Relaxed structures: Pnma NiGe(011) on Pmc21 InGaN2(110) [wurtzite (10-10)]

1 cell of NiGe(011) on 1 of InGaN2(110), with [100] along [001]; the film is strained by +2.5% and +0.3% in the plane and −1.5% along its normal. The learned potential PET-MAD placed the film on the substrate, for up to three pairs of terminations. DFT then relaxed up to 6 Å on each side of the interface, with the rest of the substrate held and the rest of the film rigid, and the same atoms of each slab alone.

The interface (16 Ga, 16 Ge, 16 In, 32 N and 16 Ni atoms), relaxed in r2SCAN+rVV10:
96
Lattice="5.4497 0 0 0 6.7356 0 0 0 48" pbc="T T F"
N 4.896 2.797 7.377
N 4.645 5.939 7.357
In 2.856 2.738 7.471
Ga 2.87 6.052 7.699
In 5.426 0.948 8.206
Ga 5.41 4.426 8.207
N 1.915 4.494 8.175
N 2.129 0.937 8.362
In 2.733 4.386 10.243
N 4.901 4.467 10.185
N 4.674 0.874 10.27
Ga 2.746 0.976 10.293
N 1.942 6.156 11.11
N 2.159 2.582 11.242
In 5.434 2.638 11.18
Ga 5.439 6.076 11.164
Ga 2.732 2.631 13.136
In 2.726 6.063 13.1
N 4.896 6.12 13.067
N 4.676 2.545 13.185
N 1.951 1.088 14.018
Ga 0.007 1.003 14.067
N 2.172 4.249 14.136
In 0.001 4.306 14.103
In 2.726 0.985 16.001
N 4.896 1.042 15.968
Ga 2.732 4.288 16.038
N 4.676 4.202 16.087
N 1.951 2.746 16.919
Ga 0.007 2.66 16.968
N 2.172 5.906 17.037
In 0.001 5.963 17.005
In 2.726 2.642 18.902
N 4.896 2.699 18.869
Ga 2.732 5.946 18.939
N 4.676 5.86 18.988
N 1.951 4.403 19.82
N 2.172 0.828 19.938
In 0.001 0.885 19.906
Ga 0.007 4.317 19.869
Ga 2.732 0.867 21.84
In 2.726 4.299 21.803
N 4.896 4.357 21.77
N 4.676 0.781 21.889
N 1.951 6.06 22.721
In 0.001 2.542 22.807
N 2.172 2.485 22.839
Ga 0.007 5.975 22.77
Ga 2.733 2.512 24.715
In 2.722 5.95 24.703
N 4.892 5.998 24.669
N 4.675 2.443 24.797
N 1.938 0.985 25.602
Ga 5.445 0.883 25.66
N 2.16 4.111 25.704
In 5.439 4.202 25.749
N 4.873 0.895 27.548
In 2.709 0.898 27.573
Ga 2.713 4.148 27.568
N 4.657 4.111 27.748
N 2.113 5.764 28.452
Ga 5.334 2.495 28.608
N 1.871 2.644 28.554
In 5.424 5.894 28.846
Ge 2.987 5.825 30.178
Ge 2.537 2.585 30.329
Ni 4.34 1.134 30.864
Ni 4.335 3.951 30.969
Ni 1.599 0.554 31.278
Ni 1.654 4.497 31.562
Ge 0.452 2.522 32.02
Ge 5.333 5.947 32.076
Ge 2.821 0.979 33.153
Ge 3.365 4.366 33.16
Ni 1.616 5.784 33.894
Ni 4.43 2.401 33.965
Ni 1.663 2.977 34.128
Ni 4.375 6.313 34.281
Ge 0.631 1.006 35.02
Ge 0.022 4.358 35.044
Ge 3.325 2.737 36.017
Ge 2.699 6.104 36.017
Ni 4.376 0.765 36.823
Ni 1.649 4.133 36.822
Ni 1.707 1.334 37.142
Ni 4.32 4.701 37.144
Ge 5.438 2.727 37.849
Ge 0.588 6.095 37.85
Ge 3.33 1.207 39.004
Ge 2.696 4.574 39.006
Ni 1.563 2.581 39.628
Ni 4.463 5.95 39.629
Ni 4.42 3.241 39.861
Ni 1.609 6.609 39.861
Ge 5.364 1.229 40.685
Ge 0.665 4.597 40.683

The slab of Pmc21 InGaN2(110) [wurtzite (10-10)] alone (16 Ga, 16 In and 32 N atoms), relaxed in r2SCAN+rVV10:
64
Lattice="5.4497 0 0 0 6.7356 0 0 0 34.56" pbc="T T F"
N 4.896 2.797 6.702
N 4.645 5.939 6.682
In 2.856 2.738 6.796
Ga 2.87 6.052 7.023
In 5.426 0.948 7.531
Ga 5.41 4.426 7.532
N 1.915 4.494 7.5
N 2.129 0.937 7.687
N 4.901 4.467 9.509
N 4.674 0.874 9.595
Ga 2.746 0.976 9.618
In 2.733 4.386 9.568
N 1.942 6.156 10.434
In 5.434 2.638 10.505
Ga 5.439 6.076 10.489
N 2.159 2.582 10.567
In 2.726 6.063 12.425
N 4.896 6.12 12.392
N 4.676 2.545 12.51
Ga 2.732 2.631 12.461
N 1.951 1.088 13.343
Ga 0.007 1.003 13.392
In 0.001 4.306 13.428
N 2.172 4.249 13.461
In 2.726 0.985 15.326
N 4.896 1.042 15.293
N 4.676 4.202 15.411
Ga 2.732 4.288 15.363
N 1.951 2.746 16.244
Ga 0.007 2.66 16.293
In 0.001 5.963 16.329
N 2.172 5.906 16.362
In 2.726 2.642 18.227
N 4.896 2.699 18.194
Ga 2.732 5.946 18.264
N 4.676 5.86 18.312
N 1.951 4.403 19.145
In 0.001 0.885 19.231
Ga 0.007 4.317 19.194
N 2.172 0.828 19.263
In 2.726 4.299 21.128
N 4.896 4.357 21.095
N 4.676 0.781 21.214
Ga 2.732 0.867 21.165
N 1.951 6.06 22.046
In 0.001 2.542 22.132
Ga 0.007 5.975 22.095
N 2.172 2.485 22.164
N 4.881 6.018 23.986
N 4.668 2.445 24.123
Ga 2.715 2.525 24.07
In 2.705 5.968 24.054
Ga 0.021 0.888 24.94
N 1.949 0.996 24.959
N 2.171 4.134 25.042
In 0.006 4.218 24.992
N 4.856 0.92 26.865
In 2.705 0.923 27.029
N 4.64 4.115 27.05
Ga 2.685 4.178 27.027
Ga 0.147 2.55 27.518
N 2.171 5.807 27.849
In 0.128 5.864 27.78
N 1.921 2.666 27.874

The strained slab of Pnma NiGe(011) alone (16 Ge and 16 Ni atoms), relaxed in r2SCAN+rVV10:
32
Lattice="5.4497 0 0 0 6.7356 0 0 0 24" pbc="T T F"
Ge 2.605 2.448 6.769
Ge 3.342 5.815 6.769
Ni 1.67 0.44 7.677
Ni 4.277 3.808 7.677
Ni 4.248 1.116 7.897
Ni 1.7 4.484 7.898
Ge 0.575 2.484 8.487
Ge 5.372 5.852 8.487
Ge 2.683 0.962 9.671
Ge 3.265 4.33 9.671
Ni 4.389 2.357 10.387
Ni 1.559 5.725 10.387
Ni 1.614 2.921 10.685
Ni 4.334 6.288 10.685
Ge 0.557 0.952 11.506
Ge 5.391 4.32 11.506
Ge 3.287 2.68 12.484
Ge 2.66 6.048 12.484
Ni 4.338 0.709 13.29
Ni 1.61 4.077 13.29
Ni 1.668 1.277 13.61
Ni 4.282 4.645 13.611
Ge 5.399 2.67 14.316
Ge 0.549 6.038 14.317
Ge 3.291 1.151 15.471
Ge 2.658 4.518 15.473
Ni 1.525 2.525 16.095
Ni 4.424 5.894 16.096
Ni 4.382 3.185 16.328
Ni 1.571 6.552 16.328
Ge 5.326 1.172 17.152
Ge 0.626 4.541 17.151
